Relaxed structures: P63/mmc Mg(0001) on P63/mmc Hf(0001)

7 cells of Mg(0001) on 7 of Hf(0001), with [4-510] along [5-4-10]; the film is strained by +1.3% and +1.3% in the plane and −0.5% along its normal. The learned potential PET-MAD placed the film on the substrate, for up to three pairs of terminations. DFT then relaxed up to 6 Å on each side of the interface, with the rest of the substrate held and the rest of the film rigid, and the same atoms of each slab alone.

The interface (Hf35Mg35), relaxed in r2SCAN+rVV10:
70
Lattice="-1.5914 8.269 0 -6.3655 -5.5126 0 0 0 36" pbc="T T F"
Hf -6.369 -1.838 6.508
Hf -3.186 -1.838 6.508
Hf -4.778 0.919 6.508
Hf -1.595 0.919 6.508
Hf -6.369 3.675 6.508
Hf -3.186 3.675 6.508
Hf -1.595 6.431 6.508
Hf -6.366 -3.676 8.929
Hf -4.775 -0.92 8.929
Hf -1.592 -0.92 8.929
Hf -6.366 1.836 8.929
Hf -3.183 1.836 8.929
Hf -4.775 4.593 8.929
Hf -1.592 4.593 8.929
Hf -6.365 -1.837 11.491
Hf -3.183 -1.837 11.491
Hf -4.774 0.919 11.491
Hf -1.591 0.919 11.491
Hf -6.365 3.675 11.491
Hf -3.183 3.675 11.491
Hf -1.591 6.431 11.491
Hf -6.356 -3.677 14.039
Hf -4.791 -0.935 14.029
Hf -1.611 -0.896 14.032
Hf -6.347 1.847 14.037
Hf -3.175 1.857 14.049
Hf -4.761 4.603 14.014
Hf -1.602 4.611 14.044
Hf -4.73 0.832 16.444
Hf -1.574 6.516 16.441
Hf -6.445 -1.861 16.467
Hf -3.196 -1.861 16.468
Hf -1.573 0.927 16.468
Hf -6.296 3.674 16.473
Hf -3.203 3.698 16.488
Mg -6.113 -4.786 19.141
Mg -2.561 -0.427 19.131
Mg -2.086 2.642 19.133
Mg -4.677 4.703 19.124
Mg -5.321 -1.516 19.19
Mg -5.23 1.734 19.209
Mg -1.72 5.629 19.237
Mg -6.658 -3.031 21.715
Mg -3.254 1.25 21.731
Mg -2.337 7.554 21.734
Mg -3.651 -1.868 21.755
Mg -6.195 0.101 21.758
Mg -5.793 3.285 21.763
Mg -2.831 4.361 21.763
Mg -5.995 -4.763 24.299
Mg -5.54 -1.613 24.299
Mg -2.585 -0.432 24.299
Mg -5.085 1.537 24.299
Mg -2.13 2.718 24.299
Mg -4.631 4.687 24.299
Mg -1.675 5.868 24.299
Mg -6.675 -3.058 26.881
Mg -3.719 -1.877 26.881
Mg -6.22 0.092 26.881
Mg -3.265 1.273 26.881
Mg -5.765 3.242 26.881
Mg -2.81 4.423 26.881
Mg -2.355 7.573 26.881
Mg -5.994 -4.763 29.48
Mg -5.54 -1.613 29.48
Mg -2.584 -0.432 29.48
Mg -5.085 1.537 29.48
Mg -2.129 2.718 29.48
Mg -4.63 4.687 29.48
Mg -1.675 5.868 29.48

The strained slab of P63/mmc Mg(0001) alone (Mg35), relaxed in r2SCAN+rVV10:
35
Lattice="-1.5914 8.269 0 -6.3655 -5.5126 0 0 0 24" pbc="T T F"
Mg -6.001 -4.76 6.799
Mg -5.547 -1.609 6.799
Mg -2.591 -0.429 6.798
Mg -5.092 1.54 6.799
Mg -2.136 2.721 6.798
Mg -4.637 4.691 6.799
Mg -1.682 5.872 6.798
Mg -6.67 -3.039 9.436
Mg -3.714 -1.858 9.436
Mg -6.215 0.111 9.436
Mg -3.259 1.292 9.436
Mg -5.76 3.261 9.436
Mg -2.805 4.442 9.436
Mg -2.35 7.592 9.436
Mg -5.997 -4.752 11.998
Mg -5.542 -1.602 11.998
Mg -2.587 -0.421 11.998
Mg -5.087 1.548 11.998
Mg -2.132 2.729 11.998
Mg -4.633 4.698 11.998
Mg -1.677 5.879 11.998
Mg -6.677 -3.047 14.58
Mg -3.721 -1.866 14.58
Mg -6.222 0.103 14.58
Mg -3.267 1.284 14.58
Mg -5.767 3.253 14.58
Mg -2.812 4.434 14.58
Mg -2.357 7.584 14.58
Mg -5.996 -4.752 17.179
Mg -5.541 -1.602 17.179
Mg -2.586 -0.421 17.179
Mg -5.087 1.548 17.179
Mg -2.131 2.729 17.179
Mg -4.632 4.698 17.179
Mg -1.677 5.879 17.179
